Relaxed surfaces of Ru2LaCa2O7 (Cmc21)

Miller indices refer to the conventional cell with roughly a = 19.8 Å, b = 5.4 Å, c = 5.6 Å. A slab's termination, or an adsorbate's site, needn't be the most stable one. Unless it was free, the lattice is the bulk crystal's, which may come from another functional.

A (100) slab (8 Ca, 4 La, 28 O and 8 Ru atoms), relaxed in r2SCAN+rVV10:
48
Lattice="5.4329 0 0 0 5.5584 0 0 0 33.5809" pbc="T T F"
O 1.756 0.197 7.837
O 3.695 2.976 7.835
Ca 1.498 2.457 8.102
Ca 3.955 5.236 8.103
O 5.116 1.094 9.502
O 0.335 3.872 9.5
Ru 4.104 2.768 9.757
Ru 1.347 5.547 9.756
O 2.427 1.647 10.149
O 3.023 4.426 10.148
La 4.035 0.271 11.832
O 4.504 2.691 11.83
La 1.415 3.05 11.833
O 0.946 5.47 11.828
O 2.459 1.62 13.487
O 2.993 4.402 13.486
Ru 4.103 2.774 13.886
Ru 1.35 5.552 13.886
O 5.15 1.127 14.143
O 0.305 3.908 14.14
Ca 1.435 2.488 15.6
Ca 4.017 5.269 15.6
O 1.755 0.158 15.832
O 3.699 2.938 15.829
O 0.981 2.937 17.75
O 4.47 0.159 17.752
Ca 4.152 2.49 17.981
Ca 1.302 5.267 17.981
O 2.431 1.13 19.441
O 3.019 3.906 19.437
Ru 1.386 2.774 19.695
Ru 4.066 5.554 19.695
O 5.176 1.624 20.096
O 0.277 4.4 20.094
La 1.321 0.271 21.747
La 4.134 3.051 21.748
O 1.79 2.692 21.753
O 3.665 5.471 21.751
O 5.145 1.648 23.433
O 0.309 4.428 23.432
Ru 1.389 2.769 23.825
Ru 4.066 5.549 23.824
O 2.401 1.094 24.081
O 3.053 3.874 24.079
Ca 4.214 2.457 25.477
Ca 1.239 5.236 25.478
O 4.474 0.198 25.745
O 0.979 2.978 25.744
